Relaxed structures from a DFT study of a vacancy of O at the 180° domain wall on (100) in polar orthorhombic (Pca21) HfO2

They can include metastable forms and reference structures, such as a clean host or a free molecule. Learned potentials proposed many of the starting structures, and made any amorphous part.

The defect with the wall at one place (Hf64O127, charge +2), relaxed in r2SCAN+rVV10:
191
Lattice="5.0433 5.0175 0 -5.0433 5.0175 0 0.0001 -0.3324 41.897" pbc="T T T"
O -1.282 3.883 0.122
O 3.761 3.883 0.122
O -3.843 6.073 0.496
O 1.201 6.073 0.496
Hf -0.199 2.419 1.139
Hf -0.199 7.437 1.139
Hf -2.681 4.743 1.47
Hf 2.362 4.743 1.47
O -1.025 5.837 2.107
O 4.018 5.837 2.107
O 1.081 3.393 2.501
O 1.081 8.411 2.501
O -1.444 3.412 2.735
O -1.444 8.429 2.735
O -3.468 5.776 3.209
O 1.575 5.776 3.209
Hf -0.195 4.782 3.75
Hf -0.195 9.8 3.75
Hf 2.338 2.417 4.082
Hf 2.338 7.434 4.082
O -0.909 1.433 4.671
O -0.909 6.451 4.671
O 1.08 3.792 5.14
O 1.08 8.81 5.141
O -1.443 3.804 5.342
O 3.6 3.804 5.342
O -3.415 6.462 5.862
O 1.628 6.462 5.862
Hf -0.183 2.441 6.363
Hf -0.183 7.458 6.363
Hf -2.702 4.772 6.696
Hf 2.341 4.771 6.696
O -0.887 5.768 7.269
O 4.157 5.768 7.268
O 1.082 3.418 7.778
O 1.082 8.436 7.78
O -1.438 3.406 7.958
O -1.438 8.424 7.958
O -3.397 5.764 8.496
O 1.647 5.765 8.496
Hf -0.18 4.789 8.971
Hf 4.862 4.79 8.969
Hf 2.34 2.451 9.311
Hf 2.34 7.469 9.31
O -0.877 1.464 9.887
O -0.873 6.485 9.885
O 1.083 3.818 10.404
O 1.081 8.836 10.409
O -1.439 3.833 10.573
O 3.605 3.831 10.573
O -3.391 6.494 11.123
O 1.651 6.497 11.125
Hf -0.179 2.454 11.581
Hf -0.179 7.476 11.579
Hf -2.709 4.781 11.921
Hf 2.343 4.788 11.921
O -0.886 5.789 12.505
O 4.174 5.779 12.51
O 1.08 3.434 13.026
O 1.076 8.446 13.045
O -1.442 3.413 13.186
O -1.437 8.437 13.191
O -3.386 5.767 13.747
O 1.655 5.776 13.745
Hf -0.186 4.812 14.175
Hf 4.862 4.804 14.199
Hf 2.346 2.461 14.527
Hf 2.332 7.488 14.543
O -0.883 1.474 15.136
O -0.866 6.504 15.142
O 1.075 3.833 15.631
O -3.961 3.848 15.696
O -1.433 3.872 15.782
O 3.609 3.852 15.811
O -3.397 6.513 16.354
O 1.644 6.521 16.375
Hf -0.177 2.505 16.78
Hf -0.175 7.49 16.824
Hf 2.289 4.753 17.129
Hf -2.689 4.813 17.152
O -1.001 0.878 17.806
O -0.896 5.847 17.789
O 1.07 3.397 18.261
O -1.404 3.493 18.361
O 3.595 3.468 18.415
O 1.085 8.453 18.414
O 1.62 5.711 18.918
O -3.409 5.784 18.941
Hf 4.845 4.893 19.341
Hf -0.202 4.834 19.462
Hf 2.523 7.317 19.62
Hf 2.349 2.456 19.776
O -0.805 1.534 20.362
O -0.971 6.457 20.479
O 1.169 3.904 20.863
O -1.594 3.866 21.015
O 3.942 3.957 21.055
O 1.501 1.391 21.449
O 1.579 6.708 21.35
Hf -0.114 2.591 22.126
Hf -0.111 7.512 22.186
Hf 2.406 4.937 22.429
Hf -2.555 5.017 22.52
O -1.263 1.269 23.066
O -1.213 6.29 23.228
O -3.795 3.601 23.277
O 1.278 3.518 23.43
O -1.212 3.729 23.669
O 3.773 3.742 23.665
O 1.308 6.011 23.892
O -3.689 6.007 24.048
Hf -2.333 2.321 24.737
Hf -2.35 7.382 24.818
Hf -4.904 4.705 25.022
Hf 0.152 4.696 25.063
O 3.508 5.743 25.619
O -1.502 5.751 25.673
O 1.414 8.356 25.957
O 1.412 3.347 26.066
O -1.093 3.339 26.265
O -1.09 8.381 26.291
O -4.115 5.725 26.708
O 0.973 5.759 26.671
Hf -2.348 4.702 27.351
Hf 2.707 4.709 27.378
Hf 0.165 2.345 27.696
Hf 0.156 7.354 27.685
O -1.636 6.383 28.198
O 3.416 6.39 28.194
O -3.63 3.714 28.654
O 1.418 3.734 28.683
O -1.1 3.726 28.883
O 3.946 3.72 28.893
O 0.887 1.357 29.377
O 0.885 6.368 29.364
Hf -2.359 2.375 29.973
Hf -2.355 7.391 29.982
Hf -4.889 4.71 30.31
Hf 0.156 4.706 30.312
O -1.654 5.694 30.797
O 3.386 5.694 30.791
O 1.414 3.337 31.318
O 1.413 8.358 31.306
O -1.107 3.345 31.504
O -1.106 8.366 31.509
O 0.862 0.686 32.012
O 0.866 5.707 32.008
Hf -2.362 4.713 32.587
Hf 2.682 4.714 32.589
Hf 0.157 2.373 32.926
Hf 0.156 7.39 32.925
O -1.662 1.394 33.415
O -1.662 6.411 33.415
O -3.629 3.751 33.936
O 1.415 3.754 33.94
O -1.106 3.745 34.129
O 3.938 3.744 34.13
O 0.869 1.392 34.634
O 0.868 6.409 34.634
Hf -2.364 2.39 35.202
Hf 2.68 2.39 35.203
Hf -4.883 4.723 35.534
Hf 0.161 4.722 35.534
O -1.646 5.721 36.046
O 3.397 5.721 36.046
O -3.622 3.361 36.558
O 1.421 3.361 36.559
O -1.103 3.371 36.765
O -1.102 8.388 36.766
O 0.888 0.713 37.234
O 0.889 5.73 37.234
Hf -2.36 4.747 37.816
Hf 2.684 4.747 37.817
Hf 0.173 2.381 38.148
Hf 0.173 7.399 38.147
O -1.595 1.386 38.699
O -1.595 6.403 38.699
O -3.621 3.75 39.168
O 1.423 3.75 39.168
O -1.103 3.77 39.404
O 3.94 3.77 39.404
O 1.004 1.326 39.799
O 1.004 6.343 39.799
Hf -2.383 2.419 40.429
Hf 2.66 2.419 40.429
Hf -4.866 4.743 40.759
Hf 0.177 4.743 40.759
O -1.222 1.09 41.41
O -1.222 6.107 41.41
O 1.26 3.28 41.782
O 1.26 8.298 41.782

The defect with the wall at one place (Hf64O127, charge +2), relaxed in r2SCAN+rVV10:
191
Lattice="5.0433 5.0175 0 -5.0433 5.0175 0 0.0001 -0.3324 41.897" pbc="T T T"
O -1.271 3.871 0.126
O 3.772 3.871 0.126
O -3.832 6.054 0.513
O 1.211 6.054 0.513
Hf -0.206 2.385 1.143
Hf -0.206 7.403 1.143
Hf -2.686 4.7 1.479
Hf 2.357 4.7 1.479
O -1.024 5.791 2.108
O 4.019 5.791 2.108
O 1.078 3.336 2.507
O 1.078 8.353 2.507
O -1.453 3.358 2.733
O -1.453 8.375 2.733
O -3.475 5.709 3.218
O 1.568 5.71 3.217
Hf -0.201 4.715 3.753
Hf -0.201 9.732 3.753
Hf 2.329 2.351 4.084
Hf 2.329 7.369 4.084
O -0.924 1.357 4.668
O -0.924 6.375 4.668
O 1.063 3.71 5.144
O 1.063 8.728 5.145
O -1.456 3.722 5.341
O 3.587 3.722 5.34
O -3.426 6.376 5.861
O 1.617 6.376 5.861
Hf -0.202 2.343 6.363
Hf -0.202 7.36 6.363
Hf -2.723 4.678 6.694
Hf 2.319 4.677 6.694
O -0.901 5.661 7.263
O 4.142 5.661 7.263
O 1.063 3.307 7.776
O 1.063 8.324 7.777
O -1.462 3.294 7.951
O -1.462 8.312 7.95
O -3.422 5.646 8.492
O 1.623 5.646 8.492
Hf -0.203 4.663 8.966
Hf -0.204 9.682 8.964
Hf 2.316 2.331 9.305
Hf 2.316 7.349 9.304
O -0.908 1.332 9.875
O -0.904 6.352 9.874
O 1.05 3.678 10.399
O 1.048 8.697 10.405
O -1.468 3.694 10.564
O 3.576 3.694 10.563
O -3.417 6.35 11.115
O 1.625 6.354 11.117
Hf -0.212 2.3 11.573
Hf -0.213 7.322 11.57
Hf -2.744 4.631 11.912
Hf 2.308 4.639 11.913
O -0.913 5.624 12.492
O 4.148 5.614 12.496
O 1.046 3.266 13.015
O 1.042 8.276 13.038
O -1.481 3.243 13.171
O -1.476 8.267 13.172
O -3.422 5.59 13.739
O 1.62 5.6 13.738
Hf -0.225 4.63 14.162
Hf -0.219 9.638 14.186
Hf 2.31 2.285 14.511
Hf 2.294 7.314 14.533
O -0.924 1.289 15.114
O -0.905 6.321 15.118
O 1.026 3.635 15.619
O 1.034 8.671 15.696
O -1.479 3.678 15.768
O 3.564 3.661 15.784
O -3.427 6.316 16.346
O 1.611 6.326 16.369
Hf -0.224 2.295 16.763
Hf -0.225 7.277 16.807
Hf 2.242 4.546 17.108
Hf -2.734 4.61 17.148
O -0.914 5.598 17.744
O 4.021 5.657 17.768
O 1.022 3.174 18.247
O -1.46 3.249 18.341
O -1.503 8.248 18.363
O 1.033 8.211 18.427
O 1.598 5.465 18.928
O -3.456 5.548 18.953
Hf 4.782 4.646 19.31
Hf -0.248 4.581 19.44
Hf 2.472 7.089 19.62
Hf 2.293 2.255 19.766
O -0.83 1.296 20.333
O -0.987 6.237 20.386
O 1.073 3.656 20.866
O -1.665 3.609 20.99
O 3.801 3.675 20.992
O 1.577 6.446 21.395
O -3.498 6.242 21.491
Hf -0.218 2.3 22.122
Hf -0.213 7.204 22.118
Hf 2.346 4.66 22.42
Hf -2.612 4.752 22.505
O 4.053 5.682 22.985
O -0.899 5.633 23.067
O 1.044 8.435 23.155
O 1.094 3.293 23.432
O -1.449 8.265 23.641
O -1.425 3.278 23.702
O 1.503 5.753 23.976
O -3.541 5.729 24.081
Hf -0.107 9.566 24.697
Hf -0.076 4.559 24.805
Hf 2.381 2.24 25.102
Hf 2.443 7.209 25.08
O -1.28 5.878 25.688
O 3.788 5.857 25.686
O -3.738 3.658 25.953
O 1.315 3.694 26.072
O -1.186 3.413 26.309
O -1.19 8.436 26.281
O 1.355 6.208 26.618
O 1.351 1.215 26.66
Hf 2.764 4.847 27.387
Hf -2.295 4.863 27.37
Hf 0.2 2.522 27.718
Hf 0.195 7.525 27.673
O -1.47 1.447 28.263
O -1.468 6.462 28.263
O -3.58 3.868 28.633
O 1.475 3.88 28.684
O 4.001 3.846 28.904
O -1.052 3.856 28.917
O 0.983 6.492 29.342
O 0.989 1.475 29.363
Hf -2.298 2.486 29.984
Hf -2.288 7.506 29.993
Hf -4.834 4.851 30.314
Hf 0.214 4.851 30.319
O -1.583 5.825 30.834
O 3.455 5.821 30.826
O -3.578 3.464 31.297
O 1.467 3.458 31.314
O -1.05 3.463 31.522
O -1.048 8.483 31.521
O 0.928 0.803 32.014
O 0.936 5.828 32.01
Hf -2.314 4.806 32.6
Hf 2.731 4.806 32.603
Hf 0.2 2.472 32.934
Hf 0.199 7.488 32.935
O -1.608 1.481 33.432
O -1.608 6.498 33.433
O -3.586 3.833 33.942
O 1.457 3.837 33.947
O -1.068 3.827 34.143
O 3.976 3.826 34.143
O 0.909 1.467 34.642
O 0.908 6.484 34.642
Hf -2.322 2.455 35.214
Hf 2.722 2.456 35.215
Hf -4.844 4.795 35.543
Hf 0.199 4.794 35.544
O -1.613 5.782 36.06
O 3.431 5.782 36.059
O -3.59 3.418 36.565
O 1.453 3.417 36.567
O -1.066 3.426 36.774
O -1.066 8.444 36.774
O 0.925 0.763 37.244
O 0.925 5.781 37.244
Hf -2.332 4.785 37.827
Hf 2.712 4.785 37.827
Hf 0.198 2.421 38.157
Hf 0.198 7.438 38.157
O -1.568 1.424 38.702
O -1.568 6.441 38.702
O -3.593 3.775 39.179
O 1.45 3.776 39.18
O -1.081 3.8 39.41
O 3.962 3.8 39.41
O 1.023 1.343 39.809
O 1.022 6.361 39.809
Hf -2.359 2.434 40.433
Hf 2.684 2.434 40.433
Hf -4.84 4.75 40.768
Hf 0.204 4.75 40.769
O -1.213 1.081 41.405
O -1.213 6.099 41.405
O 1.268 3.265 41.791
O 1.268 8.282 41.79

The defect with the wall at one place (Hf64O127, charge +2), relaxed in r2SCAN+rVV10:
191
Lattice="5.0433 5.0175 0 -5.0433 5.0175 0 0.0001 -0.3324 41.897" pbc="T T T"
O -1.27 3.884 0.124
O 3.773 3.884 0.124
O -3.833 6.075 0.499
O 1.211 6.075 0.499
Hf -0.19 2.42 1.142
Hf -0.19 7.438 1.142
Hf -2.675 4.744 1.472
Hf 2.369 4.744 1.472
O -1.022 5.842 2.105
O 4.021 5.842 2.105
O 1.083 3.4 2.503
O 1.083 8.418 2.503
O -1.442 3.416 2.736
O -1.442 8.434 2.736
O -3.468 5.783 3.208
O 1.575 5.783 3.208
Hf -0.199 4.793 3.751
Hf 4.845 4.793 3.751
Hf 2.331 2.427 4.083
Hf 2.331 7.445 4.083
O -0.916 1.445 4.667
O -0.915 6.463 4.667
O 1.07 3.805 5.141
O 1.07 8.823 5.141
O -1.455 3.818 5.34
O 3.588 3.818 5.34
O -3.428 6.477 5.86
O 1.615 6.477 5.86
Hf -0.198 2.455 6.362
Hf -0.198 7.472 6.362
Hf -2.719 4.785 6.694
Hf 2.324 4.785 6.694
O -0.906 5.784 7.263
O 4.137 5.785 7.262
O 1.06 3.436 7.777
O 1.06 8.454 7.778
O -1.46 3.423 7.954
O -1.46 8.441 7.953
O -3.419 5.782 8.492
O 1.625 5.783 8.491
Hf -0.206 4.811 8.968
Hf 4.836 4.812 8.966
Hf 2.312 2.473 9.307
Hf 2.312 7.49 9.306
O -0.904 1.488 9.878
O -0.9 6.508 9.877
O 1.051 3.841 10.4
O 1.049 8.86 10.405
O -1.472 3.857 10.566
O 3.571 3.857 10.564
O -3.423 6.52 11.118
O 1.619 6.524 11.119
Hf -0.214 2.481 11.575
Hf -0.215 7.502 11.572
Hf -2.746 4.805 11.915
Hf 2.306 4.813 11.915
O -0.923 5.814 12.492
O 4.137 5.804 12.498
O 1.037 3.464 13.02
O 1.032 8.475 13.041
O -1.485 3.441 13.176
O 3.563 3.446 13.177
O -3.424 5.794 13.743
O 1.617 5.805 13.74
Hf -0.233 4.845 14.166
Hf 4.816 4.835 14.19
Hf 2.3 2.494 14.516
Hf 2.285 7.523 14.537
O -0.922 1.516 15.116
O -0.905 6.546 15.119
O 1.022 3.867 15.623
O -4.014 3.887 15.696
O -1.491 3.91 15.769
O 3.552 3.892 15.783
O 1.608 1.538 16.358
O 1.603 6.564 16.373
Hf -0.231 2.544 16.765
Hf -0.233 7.526 16.808
Hf 2.236 4.789 17.11
Hf -2.743 4.848 17.152
O -0.926 5.853 17.741
O -1.029 0.893 17.759
O 1.009 3.44 18.255
O -1.467 3.51 18.344
O 3.533 3.493 18.364
O 1.023 8.481 18.421
O 1.598 5.737 18.934
O -3.453 5.809 18.977
Hf 4.773 4.927 19.308
Hf -0.263 4.868 19.442
Hf 2.461 7.366 19.628
Hf 2.279 2.537 19.771
O -0.825 1.595 20.324
O -0.986 6.542 20.375
O 1.064 3.97 20.875
O -1.668 3.914 20.982
O 3.781 3.984 20.981
O 1.572 6.772 21.414
O 1.547 1.564 21.523
Hf -0.231 2.646 22.118
Hf -0.225 7.549 22.112
Hf 2.337 4.968 22.423
Hf -2.61 5.067 22.499
O -0.97 0.988 22.96
O -0.858 5.938 23.02
O 1.027 8.772 23.159
O 1.075 3.614 23.456
O 3.581 3.604 23.62
O -1.442 3.631 23.691
O 1.586 6.028 24.034
O -3.424 6.004 24.142
Hf 4.896 4.959 24.691
Hf -0.139 4.95 24.806
Hf -2.616 2.545 25.086
Hf 2.366 2.618 25.096
O -0.884 1.593 25.598
O -0.923 6.626 25.592
O -3.902 3.932 25.947
O 1.144 3.981 26.086
O -1.374 3.971 26.324
O 3.669 4.007 26.283
O 1.543 1.541 26.69
O 1.536 6.532 26.654
Hf -0.093 7.679 27.347
Hf -0.085 2.642 27.404
Hf -2.641 4.995 27.692
Hf 2.39 4.977 27.716
O -1.274 1.332 28.302
O -1.257 6.354 28.293
O -3.741 3.531 28.635
O 1.302 3.52 28.693
O -1.201 3.788 28.929
O 3.843 3.786 28.906
O -3.69 5.995 29.263
O 1.347 5.995 29.261
Hf -2.295 2.341 29.988
Hf -2.286 7.359 29.989
Hf -4.849 4.677 30.302
Hf 0.198 4.671 30.316
O 3.573 5.75 30.881
O -1.468 5.75 30.885
O -3.578 3.318 31.277
O 1.472 3.311 31.297
O -1.049 3.34 31.535
O -1.046 8.36 31.526
O -4.061 5.71 31.972
O 0.99 5.715 31.974
Hf -2.298 4.704 32.596
Hf 2.75 4.701 32.598
Hf 0.213 2.337 32.926
Hf 0.21 7.353 32.923
O -1.581 1.359 33.454
O -1.582 6.378 33.453
O -3.58 3.722 33.919
O 1.464 3.726 33.926
O -1.055 3.72 34.144
O 3.99 3.719 34.142
O 0.939 1.357 34.625
O 0.935 6.377 34.625
Hf -2.316 2.376 35.211
Hf -2.315 7.394 35.213
Hf -4.842 4.709 35.536
Hf 0.202 4.708 35.536
O -1.595 5.712 36.062
O 3.448 5.711 36.061
O -3.587 3.352 36.553
O 1.457 3.35 36.556
O -1.068 3.36 36.773
O -1.067 8.378 36.773
O 0.929 0.707 37.234
O 0.93 5.725 37.234
Hf -2.326 4.738 37.822
Hf 2.718 4.738 37.822
Hf 0.202 2.369 38.151
Hf 0.202 7.386 38.15
O -1.565 1.377 38.706
O -1.565 6.395 38.706
O -3.598 3.743 39.166
O 1.446 3.743 39.167
O -1.079 3.763 39.407
O 3.964 3.763 39.407
O 1.029 1.318 39.802
O 1.029 6.336 39.802
Hf -2.364 2.419 40.432
Hf 2.679 2.418 40.432
Hf -4.849 4.743 40.76
Hf 0.194 4.743 40.761
O -1.205 1.089 41.411
O -1.205 6.106 41.411
O 1.273 3.28 41.783
O 1.273 8.297 41.782
